Relaxed structures from a DFT study of the C49 ZrSi2(001) / 7.3 F atoms per nm² / C49 ZrSi2(001) junction

They can include metastable forms and reference structures, such as a clean host or a free molecule. Learned potentials proposed many of the starting structures, and made any amorphous part.

The stack (F6Si88Zr44), relaxed in r2SCAN under constraints:
138
Lattice="9.2654 0 0 2.6603 8.8753 0 0 0 40" pbc="T T F"
Si 5.342 1.677 6.5
Zr 2.526 1.88 6.5
Si 8.811 1.96 6.5
Si 3.141 4.636 6.5
Zr 9.59 4.838 6.5
Si 6.609 4.919 6.5
Si 10.204 7.594 6.5
Zr 7.388 7.797 6.5
Si 4.408 7.877 6.5
Zr 0 0 8.333
Si 6.449 0.202 8.333
Si 10.044 2.878 8.333
Zr 7.064 2.958 8.333
Si 4.247 3.161 8.333
Si 7.842 5.836 8.333
Zr 4.862 5.917 8.333
Si 2.045 6.119 8.333
Si 5.64 8.795 8.333
Si 5.342 1.677 10.166
Zr 2.526 1.88 10.166
Si 8.811 1.96 10.166
Si 3.141 4.636 10.166
Zr 9.59 4.838 10.166
Si 6.609 4.919 10.166
Si 10.204 7.594 10.166
Zr 7.388 7.797 10.166
Si 4.408 7.877 10.166
Si 6.445 0.203 11.977
Si 10.033 2.853 12.006
Zr 7.069 2.97 12.019
Si 4.232 3.173 11.991
Si 7.835 5.823 12.002
Zr 4.879 5.931 12.045
Si 2.059 6.105 11.986
Si 5.614 8.793 12.005
Zr 2.672 8.873 12.041
Si 5.311 1.723 13.818
Zr 9.608 4.819 13.832
Si 10.243 7.552 13.845
Zr 7.351 7.786 13.816
Zr 2.5 1.857 13.883
Si 8.776 1.945 13.862
Si 3.155 4.644 13.855
Si 6.649 4.931 13.878
Si 4.421 7.901 13.904
Si 6.41 0.194 15.362
Zr 9.226 0.023 15.722
Si 9.916 2.856 15.673
Zr 7.033 2.951 15.728
Si 4.204 3.173 15.669
Zr 4.911 5.901 15.701
Si 7.988 5.876 15.662
Si 2.085 6.106 15.747
Si 5.597 8.687 15.797
Si 7.152 0.677 17.534
Si 5.036 1.738 17.452
Si 6.791 5.133 17.513
Zr 7.622 7.795 17.542
Zr 2.371 1.952 17.552
Si 3.22 4.61 17.605
Zr 9.631 4.686 17.619
F 0.653 0.622 17.753
Si 10.434 7.238 17.798
F 4.441 7.416 18.396
F 10.111 2.891 18.712
Si 6.368 3.275 18.769
Si 4.099 3.119 19.449
F 2.326 0.772 19.453
F 6.668 7.397 19.501
F 8.808 4.745 19.583
Zr 5.03 5.753 19.601
Si 2.272 5.806 19.676
Zr 3.017 8.435 19.652
Si 9.431 8.588 19.771
Si 7.265 2.052 20.476
Si 9.286 1.706 21.442
Zr 2.737 1.562 21.5
Si 3.32 4.345 21.511
Zr 9.787 4.521 21.495
Si 6.822 4.622 21.464
Si 10.441 7.234 21.531
Zr 7.548 7.417 21.53
Si 4.592 7.527 21.617
Si 5.422 1.219 21.667
Zr 7.273 2.614 23.308
Si 4.436 2.83 23.349
Si 8.003 5.469 23.328
Si 5.849 8.481 23.344
Si 1.027 2.581 23.364
Zr 5.064 5.563 23.378
Si 2.232 5.775 23.361
Zr 2.852 8.55 23.367
Si 9.297 8.703 23.358
Si 5.545 1.334 25.204
Zr 2.723 1.533 25.2
Si 9.034 1.646 25.185
Si 3.334 4.303 25.212
Zr 9.772 4.5 25.181
Si 6.822 4.58 25.197
Si 10.403 7.25 25.219
Zr 7.574 7.446 25.188
Si 4.616 7.551 25.197
Si 0.968 2.537 27.042
Zr 7.272 2.626 27.019
Si 4.447 2.817 27.045
Si 8.026 5.491 27.04
Zr 5.068 5.583 27.028
Si 2.241 5.78 27.045
Zr 2.867 8.548 27.021
Si 5.828 8.451 27.04
Si 9.304 8.737 27.041
Si 5.538 1.338 28.879
Zr 2.722 1.54 28.879
Si 9.007 1.621 28.879
Si 3.337 4.296 28.879
Zr 9.786 4.499 28.879
Si 6.806 4.579 28.879
Si 10.4 7.255 28.879
Si 4.604 7.538 28.879
Zr 7.584 7.457 28.879
Si 0.974 2.538 30.712
Zr 7.26 2.619 30.712
Si 4.443 2.821 30.712
Si 8.038 5.497 30.712
Zr 5.058 5.577 30.712
Si 2.242 5.78 30.712
Zr 2.856 8.536 30.712
Si 5.836 8.455 30.712
Si 9.305 8.738 30.712
Si 5.538 1.338 32.545
Zr 2.722 1.54 32.545
Si 9.007 1.621 32.545
Si 3.337 4.296 32.545
Zr 9.786 4.499 32.545
Si 6.806 4.579 32.545
Si 10.4 7.255 32.545
Si 4.604 7.538 32.545
Zr 7.584 7.457 32.545

The stack (F6Si86Zr43), relaxed in r2SCAN under constraints:
135
Lattice="9.2654 0 0 2.6603 8.8753 0 0 0 40" pbc="T T F"
Si 5.342 1.677 6.5
Zr 2.526 1.88 6.5
Si 8.811 1.96 6.5
Si 3.141 4.636 6.5
Zr 9.59 4.838 6.5
Si 6.609 4.919 6.5
Si 10.204 7.594 6.5
Zr 7.388 7.797 6.5
Si 4.408 7.877 6.5
Zr 0 0 8.333
Si 6.449 0.202 8.333
Si 10.044 2.878 8.333
Zr 7.064 2.958 8.333
Si 4.247 3.161 8.333
Si 7.842 5.836 8.333
Zr 4.862 5.917 8.333
Si 2.045 6.119 8.333
Si 5.64 8.795 8.333
Si 5.342 1.677 10.166
Zr 2.526 1.88 10.166
Si 8.811 1.96 10.166
Si 3.141 4.636 10.166
Zr 9.59 4.838 10.166
Si 6.609 4.919 10.166
Si 10.204 7.594 10.166
Zr 7.388 7.797 10.166
Si 4.408 7.877 10.166
Zr 0.012 0.009 12.041
Si 6.449 0.193 12.009
Si 10.027 2.873 12
Zr 7.064 2.959 12.019
Si 4.232 3.15 12.019
Si 7.823 5.822 12
Zr 4.865 5.922 12.029
Si 2.042 6.119 12.015
Si 5.628 8.784 12.007
Si 5.323 1.675 13.814
Zr 9.578 4.826 13.837
Si 6.578 4.895 13.834
Zr 7.381 7.773 13.844
Zr 2.482 1.863 13.856
Si 8.807 1.99 13.873
Si 3.143 4.64 13.861
Si 10.231 7.584 13.853
Si 4.411 7.853 13.871
Zr 0.032 0.035 15.714
Si 6.484 0.173 15.694
Si 9.902 2.894 15.731
Zr 6.991 2.953 15.66
Si 4.196 3.102 15.693
Si 7.744 5.692 15.665
Zr 4.882 5.88 15.735
Si 5.604 8.725 15.682
Si 2.079 6.116 15.778
Si 5.169 1.497 17.315
Zr 7.425 7.633 17.423
Si 10.163 7.574 17.387
Zr 2.357 1.711 17.505
Si 3.09 4.446 17.545
Zr 9.511 4.867 17.538
F 0.455 0.757 17.701
F 5.467 6.65 17.88
Si 6.472 3.11 18.48
F 7.906 5.796 18.638
F 2.438 0.391 19.159
F 9.409 3.526 19.158
Si 4.155 2.812 19.272
Zr 5.056 5.326 19.485
F 7.357 7.986 19.459
Si 2.335 5.671 19.551
Si 11.023 8.014 19.576
Si 7.201 1.992 20.387
Si 9.211 0.972 20.938
Zr 2.681 1.176 21.201
Zr 9.751 4.079 21.245
Si 6.907 4.305 21.215
Si 3.297 3.999 21.294
Si 4.594 7.234 21.309
Zr 7.49 7.092 21.382
Si 5.417 0.956 21.515
Si 10.234 6.84 21.477
Si 0.882 2.096 23.056
Si 4.385 2.468 23.135
Si 2.196 5.388 23.15
Si 5.779 8.083 23.146
Zr 7.239 2.256 23.174
Si 8.004 5.093 23.154
Zr 5.044 5.209 23.156
Zr 2.825 8.151 23.189
Si 9.24 8.369 23.18
Si 5.493 0.969 25.025
Zr 2.672 1.167 24.974
Si 9.02 1.263 24.98
Si 3.3 3.927 25.004
Zr 9.743 4.097 24.994
Si 6.78 4.211 25.005
Si 10.364 6.859 25.019
Zr 7.534 7.079 25
Si 4.581 7.168 25.001
Si 0.942 2.156 26.845
Zr 7.24 2.245 26.813
Si 4.407 2.442 26.836
Si 8.007 5.112 26.842
Zr 5.032 5.209 26.829
Si 2.204 5.403 26.839
Si 5.79 8.081 26.839
Zr 2.833 8.168 26.823
Si 9.266 8.362 26.844
Si 5.506 0.96 28.679
Zr 2.69 1.163 28.679
Si 8.975 1.243 28.679
Si 3.304 3.919 28.679
Zr 9.753 4.121 28.679
Si 6.773 4.202 28.679
Si 10.368 6.877 28.679
Zr 7.552 7.08 28.679
Si 4.571 7.16 28.679
Si 0.942 2.161 30.512
Zr 7.227 2.241 30.512
Si 4.411 2.444 30.512
Si 8.006 5.119 30.512
Zr 5.025 5.2 30.512
Si 2.209 5.402 30.512
Si 5.804 8.078 30.512
Zr 2.824 8.158 30.512
Si 9.273 8.361 30.512
Si 5.506 0.96 32.345
Zr 2.69 1.163 32.345
Si 8.975 1.243 32.345
Si 3.304 3.919 32.345
Zr 9.753 4.121 32.345
Si 6.773 4.202 32.345
Si 10.368 6.877 32.345
Zr 7.552 7.08 32.345
Si 4.571 7.16 32.345

The stack (F6Si84Zr42), relaxed in r2SCAN under constraints:
132
Lattice="9.2654 0 0 2.6603 8.8753 0 0 0 40" pbc="T T F"
Si 5.342 1.677 6.5
Zr 2.526 1.88 6.5
Si 8.811 1.96 6.5
Si 3.141 4.636 6.5
Zr 9.59 4.838 6.5
Si 6.609 4.919 6.5
Si 10.204 7.594 6.5
Zr 7.388 7.797 6.5
Si 4.408 7.877 6.5
Zr 0 0 8.333
Si 6.449 0.202 8.333
Si 10.044 2.878 8.333
Zr 7.064 2.958 8.333
Si 4.247 3.161 8.333
Si 7.842 5.836 8.333
Zr 4.862 5.917 8.333
Si 2.045 6.119 8.333
Si 5.64 8.795 8.333
Si 5.342 1.677 10.166
Zr 2.526 1.88 10.166
Si 8.811 1.96 10.166
Si 3.141 4.636 10.166
Zr 9.59 4.838 10.166
Si 6.609 4.919 10.166
Si 10.204 7.594 10.166
Zr 7.388 7.797 10.166
Si 4.408 7.877 10.166
Si 6.433 0.198 12.024
Si 10.032 2.863 12.001
Zr 7.068 2.962 12.038
Si 4.239 3.157 12.024
Si 7.833 5.83 12.004
Zr 4.868 5.92 12.032
Si 2.038 6.104 12.023
Si 5.625 8.793 11.999
Zr 11.923 8.872 12.018
Zr 2.51 1.872 13.846
Si 8.803 1.941 13.844
Si 3.136 4.631 13.842
Si 10.191 7.58 13.818
Si 4.391 7.876 13.832
Si 5.335 1.683 13.851
Zr 9.573 4.804 13.85
Si 6.601 4.91 13.867
Zr 7.353 7.795 13.854
Si 7.828 5.82 15.625
Zr 11.872 8.816 15.611
Si 9.931 2.711 15.723
Zr 7.069 2.944 15.722
Zr 4.841 5.925 15.685
Si 5.45 8.744 15.71
Si 6.41 0.199 15.778
Si 4.234 3.153 15.788
Si 2.014 6.059 15.787
Si 5.171 1.55 17.378
Si 2.956 4.477 17.399
Si 9.997 7.493 17.352
Zr 2.414 1.819 17.527
Zr 9.398 4.69 17.492
Zr 7.189 7.67 17.454
F 7.623 3.477 17.715
F 5.589 6.217 17.677
F 3.489 7.292 18.441
F 9.883 2.677 18.66
F 7.788 5.828 18.696
F 5.473 8.794 18.678
Si 3.511 5.835 19.217
Si 5.601 2.093 19.64
Si 10.422 7.989 19.636
Si 10.68 5.679 20.386
Si 3.496 2.828 20.499
Si 8.363 8.709 20.501
Zr 9.997 2.94 20.804
Zr 7.818 5.91 20.822
Zr 5.587 8.858 20.824
Si 0.141 0.238 20.894
Si 7.238 3.202 20.885
Si 5.071 6.125 20.915
Si 8.221 1.627 22.535
Si 6.031 4.566 22.545
Zr 3.188 4.768 22.525
Si 9.556 4.903 22.549
Si 3.82 7.531 22.522
Zr 10.24 7.726 22.547
Zr 5.383 1.814 22.559
Si 2.473 1.928 22.556
Si 7.327 7.856 22.568
Si 9.303 0.133 24.445
Si 3.64 2.823 24.404
Zr 9.935 2.901 24.415
Si 10.718 5.77 24.402
Zr 7.739 5.854 24.422
Si 4.902 6.046 24.441
Si 8.514 8.737 24.409
Zr 5.526 8.815 24.418
Si 7.103 3.093 24.458
Si 8.199 1.604 26.247
Zr 5.37 1.799 26.231
Si 5.995 4.566 26.247
Zr 3.168 4.756 26.231
Si 3.794 7.521 26.245
Zr 10.234 7.713 26.224
Si 2.406 1.89 26.251
Si 9.474 4.849 26.252
Si 7.272 7.806 26.252
Si 9.299 0.126 28.091
Si 3.629 2.801 28.091
Zr 9.914 2.882 28.091
Si 7.098 3.084 28.091
Zr 7.712 5.84 28.091
Si 10.692 5.76 28.091
Si 4.896 6.043 28.091
Si 8.491 8.718 28.091
Zr 5.511 8.799 28.091
Si 8.193 1.601 29.924
Zr 5.376 1.803 29.924
Si 2.396 1.884 29.924
Si 5.991 4.559 29.924
Zr 3.175 4.762 29.924
Si 9.46 4.842 29.924
Si 3.789 7.518 29.924
Zr 10.238 7.72 29.924
Si 7.258 7.801 29.924
Si 9.299 0.126 31.757
Si 3.629 2.801 31.757
Zr 9.914 2.882 31.757
Si 7.098 3.084 31.757
Zr 7.712 5.84 31.757
Si 10.692 5.76 31.757
Si 4.896 6.043 31.757
Si 8.491 8.718 31.757
Zr 5.511 8.799 31.757

The stack (F6Si84Zr42), relaxed in r2SCAN under constraints:
132
Lattice="9.2654 0 0 2.6603 8.8753 0 0 0 40" pbc="T T F"
Si 5.342 1.677 6.5
Zr 2.526 1.88 6.5
Si 8.811 1.96 6.5
Si 3.141 4.636 6.5
Zr 9.59 4.838 6.5
Si 6.609 4.919 6.5
Si 10.204 7.594 6.5
Zr 7.388 7.797 6.5
Si 4.408 7.877 6.5
Zr 0 0 8.333
Si 6.449 0.202 8.333
Si 10.044 2.878 8.333
Zr 7.064 2.958 8.333
Si 4.247 3.161 8.333
Si 7.842 5.836 8.333
Zr 4.862 5.917 8.333
Si 2.045 6.119 8.333
Si 5.64 8.795 8.333
Si 5.342 1.677 10.166
Zr 2.526 1.88 10.166
Si 8.811 1.96 10.166
Si 3.141 4.636 10.166
Zr 9.59 4.838 10.166
Si 6.609 4.919 10.166
Si 10.204 7.594 10.166
Zr 7.388 7.797 10.166
Si 4.408 7.877 10.166
Zr 0.005 0.004 12.042
Si 6.443 0.199 12.016
Si 10.029 2.869 12.002
Zr 7.069 2.958 12.02
Si 4.235 3.154 12.022
Si 7.824 5.818 12
Zr 4.86 5.921 12.034
Si 2.031 6.11 12.031
Si 5.622 8.787 12.001
Si 5.341 1.679 13.801
Si 6.57 4.902 13.837
Si 10.208 7.588 13.843
Zr 7.376 7.776 13.828
Zr 2.497 1.877 13.851
Si 8.817 1.964 13.867
Si 3.137 4.636 13.851
Zr 9.56 4.812 13.865
Si 4.393 7.859 13.867
Si 5.641 8.77 15.601
Zr 0.002 0 15.73
Si 6.416 0.202 15.741
Zr 7.046 2.955 15.655
Si 7.708 5.742 15.67
Zr 4.853 5.911 15.745
Si 9.908 2.811 15.767
Si 4.219 3.133 15.776
Si 1.999 6.095 15.774
Si 10.025 7.488 17.325
Si 5.259 1.594 17.391
Si 2.866 4.442 17.356
Zr 7.233 7.706 17.441
Zr 2.432 1.676 17.487
Zr 9.322 4.801 17.479
F 0.793 0.258 17.696
F 5.432 6.502 17.734
Si 6.991 2.746 18.525
F 7.864 6.075 18.85
F 3.242 0.038 18.961
F 1.531 2.049 19.361
Si 3.538 4.689 19.539
Si 10.631 7.861 19.548
F 9.34 4.298 19.609
Si 5.782 4.117 20.092
Si 8.029 1.279 20.151
Zr 8.529 6.119 21
Si 5.545 6.354 20.958
Zr 3.59 0.131 21.115
Zr 1.422 3.317 21.063
Si 2.147 6.077 21.051
Si 4.134 2.869 21.239
Si 8.96 8.87 21.152
Si 1.742 1.128 22.758
Si 8.777 4.116 22.784
Zr 8.144 1.342 22.914
Zr 5.95 4.279 22.935
Si 3.142 4.473 22.934
Si 6.758 7.069 22.89
Zr 3.817 7.225 22.927
Si 10.198 7.454 22.875
Si 5.326 1.493 22.972
Zr 3.603 0.224 24.728
Si 0.663 0.339 24.705
Zr 1.393 3.176 24.703
Si 7.729 3.3 24.72
Si 2.052 5.953 24.735
Zr 8.49 6.126 24.735
Si 5.529 6.222 24.749
Si 6.443 0.015 24.752
Si 4.213 2.989 24.759
Si 1.869 1.235 26.573
Zr 8.176 1.315 26.552
Si 5.344 1.508 26.585
Si 8.948 4.181 26.581
Zr 5.973 4.273 26.57
Si 3.139 4.47 26.572
Si 6.749 7.143 26.575
Zr 3.777 7.243 26.555
Si 10.216 7.43 26.575
Si 6.448 0.031 28.415
Zr 3.631 0.234 28.415
Si 0.651 0.314 28.415
Si 4.246 2.99 28.415
Zr 1.43 3.192 28.415
Si 7.715 3.273 28.415
Si 2.044 5.948 28.415
Si 5.513 6.231 28.415
Zr 8.493 6.151 28.415
Si 1.884 1.232 30.248
Zr 8.169 1.312 30.248
Si 5.353 1.515 30.248
Si 8.948 4.19 30.248
Zr 5.967 4.271 30.248
Si 3.151 4.473 30.248
Si 6.746 7.149 30.248
Zr 3.766 7.229 30.248
Si 10.215 7.432 30.248
Si 6.448 0.031 32.081
Zr 3.631 0.234 32.081
Si 0.651 0.314 32.081
Si 4.246 2.99 32.081
Zr 1.43 3.192 32.081
Si 7.715 3.273 32.081
Si 2.044 5.948 32.081
Si 5.513 6.231 32.081
Zr 8.493 6.151 32.081

The stack (F6Si84Zr42), relaxed in r2SCAN under constraints:
132
Lattice="9.2654 0 0 2.6603 8.8753 0 0 0 40" pbc="T T F"
Si 5.342 1.677 6.5
Zr 2.526 1.88 6.5
Si 8.811 1.96 6.5
Si 3.141 4.636 6.5
Zr 9.59 4.838 6.5
Si 6.609 4.919 6.5
Si 10.204 7.594 6.5
Zr 7.388 7.797 6.5
Si 4.408 7.877 6.5
Zr 0 0 8.333
Si 6.449 0.202 8.333
Si 10.044 2.878 8.333
Zr 7.064 2.958 8.333
Si 4.247 3.161 8.333
Si 7.842 5.836 8.333
Zr 4.862 5.917 8.333
Si 2.045 6.119 8.333
Si 5.64 8.795 8.333
Si 5.342 1.677 10.166
Zr 2.526 1.88 10.166
Si 8.811 1.96 10.166
Si 3.141 4.636 10.166
Zr 9.59 4.838 10.166
Si 6.609 4.919 10.166
Si 10.204 7.594 10.166
Zr 7.388 7.797 10.166
Si 4.408 7.877 10.166
Zr 0.01 0.002 12.044
Si 6.444 0.193 12.003
Si 10.027 2.87 11.994
Zr 7.065 2.959 12.026
Si 4.237 3.158 12.003
Si 7.829 5.823 11.994
Zr 4.867 5.926 12.045
Si 2.044 6.118 12.007
Si 5.626 8.785 12.005
Zr 2.494 1.88 13.835
Si 8.818 1.969 13.848
Zr 9.58 4.831 13.829
Si 6.62 4.923 13.848
Zr 7.379 7.766 13.834
Si 5.327 1.664 13.854
Si 3.137 4.636 13.879
Si 10.206 7.589 13.879
Si 4.427 7.891 13.905
Zr 7.036 2.939 15.605
Si 5.705 8.843 15.631
Zr 9.269 0.038 15.746
Si 6.445 0.187 15.697
Si 9.907 2.87 15.712
Si 4.23 3.162 15.697
Si 7.794 5.708 15.713
Zr 4.898 5.909 15.746
Si 2.053 6.125 15.702
Si 5.379 1.707 17.481
Zr 2.452 1.833 17.529
Si 3.069 4.604 17.459
Zr 9.569 4.824 17.512
Si 10.154 7.536 17.459
Zr 7.322 7.741 17.528
F 0.766 0.485 17.67
F 5.547 6.513 17.669
F 9.894 2.836 18.637
F 7.76 5.704 18.637
F 5.636 8.79 18.679
Si 6.542 0.173 19.317
Si 4.247 3.257 19.316
Si 2.233 6.258 19.317
F 7.435 3.233 19.484
Si 4.375 5.517 20.322
Si 11.406 8.522 20.322
Si 6.204 2.317 20.363
Zr 9.358 2.379 20.677
Zr 7.168 5.321 20.678
Zr 4.921 8.259 20.659
Si 2.8 2.114 20.803
Si 9.959 5.113 20.76
Si 7.692 7.99 20.804
Si 0.51 0.384 22.405
Zr 6.876 0.507 22.363
Si 4.026 0.697 22.39
Si 7.578 3.341 22.408
Zr 4.662 3.481 22.363
Si 1.828 3.681 22.418
Si 5.376 6.294 22.404
Zr 2.481 6.443 22.368
Si 8.913 6.61 22.419
Si 6.402 2.465 24.244
Si 2.953 2.196 24.306
Zr 9.391 2.392 24.265
Si 10.019 5.155 24.307
Zr 7.19 5.349 24.265
Si 4.215 5.434 24.258
Si 7.815 8.112 24.306
Zr 4.985 8.306 24.258
Si 11.278 8.393 24.257
Si 0.589 0.437 26.103
Zr 6.89 0.531 26.073
Si 4.064 0.724 26.103
Si 7.648 3.394 26.099
Zr 4.689 3.488 26.073
Si 1.864 3.683 26.107
Zr 2.487 6.448 26.074
Si 5.449 6.356 26.103
Si 8.927 6.642 26.107
Si 2.961 2.203 27.941
Zr 9.41 2.406 27.941
Si 6.43 2.486 27.941
Si 10.025 5.162 27.941
Si 4.228 5.445 27.941
Zr 7.209 5.364 27.941
Si 7.823 8.12 27.941
Zr 5.007 8.323 27.941
Si 11.292 8.403 27.941
Si 0.599 0.445 29.774
Zr 6.884 0.526 29.774
Si 4.068 0.728 29.774
Si 7.663 3.404 29.774
Zr 4.683 3.484 29.774
Si 1.866 3.687 29.774
Zr 2.481 6.443 29.774
Si 5.461 6.362 29.774
Si 8.93 6.645 29.774
Si 2.961 2.203 31.608
Zr 9.41 2.406 31.608
Si 6.43 2.486 31.608
Si 10.025 5.162 31.608
Si 4.228 5.445 31.608
Zr 7.209 5.364 31.608
Si 7.823 8.12 31.608
Zr 5.007 8.323 31.608
Si 11.292 8.403 31.608

One of the parted halves (F5Si39Zr21), relaxed in r2SCAN with the first 27 atoms held:
65
Lattice="9.2654 0 0 2.6603 8.8753 0 0 0 40" pbc="T T F"
Si 5.342 1.677 6.5
Zr 2.526 1.88 6.5
Si 8.811 1.96 6.5
Si 3.141 4.636 6.5
Zr 9.59 4.838 6.5
Si 6.609 4.919 6.5
Si 10.204 7.594 6.5
Zr 7.388 7.797 6.5
Si 4.408 7.877 6.5
Zr 0 0 8.333
Si 6.449 0.202 8.333
Si 10.044 2.878 8.333
Zr 7.064 2.958 8.333
Si 4.247 3.161 8.333
Si 7.842 5.836 8.333
Zr 4.862 5.917 8.333
Si 2.045 6.119 8.333
Si 5.64 8.795 8.333
Si 5.342 1.677 10.166
Zr 2.526 1.88 10.166
Si 8.811 1.96 10.166
Si 3.141 4.636 10.166
Zr 9.59 4.838 10.166
Si 6.609 4.919 10.166
Si 10.204 7.594 10.166
Zr 7.388 7.797 10.166
Si 4.408 7.877 10.166
Zr 0.008 0.015 12.044
Si 6.453 0.205 12.016
Si 10.03 2.868 12
Zr 7.081 2.962 12.044
Si 4.24 3.157 12.027
Si 7.823 5.812 11.996
Zr 4.865 5.919 12.048
Si 2.039 6.114 12.027
Si 5.612 8.783 11.996
Si 5.355 1.697 13.846
Zr 2.51 1.869 13.832
Zr 9.574 4.827 13.832
Si 10.226 7.601 13.845
Zr 7.381 7.793 13.787
Si 8.865 2.001 13.917
Si 3.14 4.635 13.869
Si 6.604 4.917 13.893
Si 4.404 7.871 13.893
Si 7.847 5.907 15.605
Si 5.706 8.781 15.606
Si 6.454 0.205 15.738
Zr 0.053 0.055 15.807
Si 10.112 2.93 15.754
Zr 7.13 2.994 15.807
Si 4.233 3.146 15.776
Zr 4.853 5.91 15.796
Si 2.028 6.109 15.776
Si 5.329 1.609 17.355
Si 2.865 4.429 17.42
Si 10.138 7.599 17.356
Zr 2.56 1.602 17.498
Zr 9.332 4.954 17.497
Zr 7.275 7.714 17.543
F 5.525 6.415 17.73
F 0.738 0.568 17.825
F 7.813 3.51 17.825
F 7.971 6.044 18.791
F 5.874 8.862 18.792

One of the parted halves (FSi45Zr21), relaxed in r2SCAN with the first 27 atoms held:
67
Lattice="9.2654 0 0 2.6603 8.8753 0 0 0 40" pbc="T T F"
Si 0.057 0.042 28.116
Si 3.651 2.718 28.116
Zr 9.937 2.798 28.116
Si 7.12 3.001 28.116
Si 10.715 5.676 28.116
Zr 7.735 5.757 28.116
Si 4.919 5.959 28.116
Si 8.513 8.635 28.116
Zr 5.533 8.715 28.116
Si 8.215 1.517 29.949
Zr 5.399 1.72 29.949
Si 2.419 1.8 29.949
Si 6.014 4.476 29.949
Zr 3.197 4.678 29.949
Si 9.482 4.759 29.949
Si 3.812 7.434 29.949
Zr 10.261 7.637 29.949
Si 7.281 7.717 29.949
Si 0.057 0.042 31.782
Si 3.651 2.718 31.782
Zr 9.937 2.798 31.782
Si 7.12 3.001 31.782
Si 10.715 5.676 31.782
Zr 7.735 5.757 31.782
Si 4.919 5.959 31.782
Si 8.513 8.635 31.782
Zr 5.533 8.715 31.782
F 9.785 2.691 18.676
Si 5.563 1.822 19.589
Si 3.343 4.789 19.61
Si 10.407 7.769 19.588
Si 3.543 2.622 20.512
Si 10.59 5.603 20.508
Si 8.383 8.537 20.5
Zr 9.963 2.819 20.595
Zr 7.794 5.806 20.847
Si 4.981 6.007 20.846
Zr 5.598 8.759 20.845
Si 0.129 0.057 20.859
Si 7.152 3.067 20.861
Si 8.233 1.532 22.507
Si 6.021 4.492 22.548
Si 9.552 4.793 22.55
Si 3.829 7.439 22.547
Zr 5.396 1.72 22.599
Si 2.471 1.857 22.551
Zr 3.196 4.678 22.611
Zr 10.26 7.634 22.598
Si 7.332 7.756 22.577
Si 3.638 2.704 24.436
Zr 9.953 2.811 24.414
Si 10.697 5.668 24.436
Zr 7.754 5.77 24.432
Si 8.506 8.63 24.436
Zr 5.551 8.73 24.431
Si 0.059 0.046 24.451
Si 7.122 3.005 24.451
Si 4.921 5.964 24.459
Si 8.22 1.521 26.255
Zr 5.39 1.714 26.269
Si 2.418 1.805 26.276
Si 6.017 4.476 26.266
Zr 3.19 4.673 26.262
Si 9.487 4.757 26.276
Si 3.813 7.438 26.267
Zr 10.253 7.629 26.269
Si 7.281 7.717 26.279

One of the parted halves (F4Si39Zr21), relaxed in r2SCAN with the first 27 atoms held:
64
Lattice="9.2654 0 0 2.6603 8.8753 0 0 0 40" pbc="T T F"
Si 5.342 1.677 6.5
Zr 2.526 1.88 6.5
Si 8.811 1.96 6.5
Si 3.141 4.636 6.5
Zr 9.59 4.838 6.5
Si 6.609 4.919 6.5
Si 10.204 7.594 6.5
Zr 7.388 7.797 6.5
Si 4.408 7.877 6.5
Zr 0 0 8.333
Si 6.449 0.202 8.333
Si 10.044 2.878 8.333
Zr 7.064 2.958 8.333
Si 4.247 3.161 8.333
Si 7.842 5.836 8.333
Zr 4.862 5.917 8.333
Si 2.045 6.119 8.333
Si 5.64 8.795 8.333
Si 5.342 1.677 10.166
Zr 2.526 1.88 10.166
Si 8.811 1.96 10.166
Si 3.141 4.636 10.166
Zr 9.59 4.838 10.166
Si 6.609 4.919 10.166
Si 10.204 7.594 10.166
Zr 7.388 7.797 10.166
Si 4.408 7.877 10.166
Zr 0.005 0.012 12.035
Si 6.443 0.199 12.02
Si 10.055 2.886 12.006
Zr 7.077 2.96 12.035
Si 4.233 3.148 12.024
Si 7.846 5.836 11.998
Zr 4.862 5.917 12.019
Si 2.029 6.112 12.026
Si 5.64 8.798 11.998
Si 5.335 1.669 13.834
Si 3.118 4.618 13.845
Si 6.623 4.949 13.845
Si 10.194 7.589 13.837
Zr 7.358 7.775 13.827
Si 4.438 7.881 13.846
Zr 2.496 1.854 13.853
Si 8.9 2.026 13.905
Zr 9.556 4.818 13.853
Zr 7.06 2.966 15.63
Zr 4.799 5.87 15.643
Zr 2.664 8.87 15.632
Si 6.447 0.2 15.713
Si 4.227 3.119 15.735
Si 7.68 5.756 15.743
Si 2.001 6.105 15.746
Si 5.517 8.664 15.744
Si 9.971 2.831 15.905
Si 5.456 1.741 17.362
Si 3.101 4.586 17.362
Si 10.295 7.682 17.364
Zr 7.423 7.825 17.501
Zr 2.633 1.696 17.67
Zr 9.451 5.006 17.683
F 7.819 6.165 18.71
F 5.962 8.698 18.72
F 1.715 1.897 19.322
F 9.493 4.206 19.405
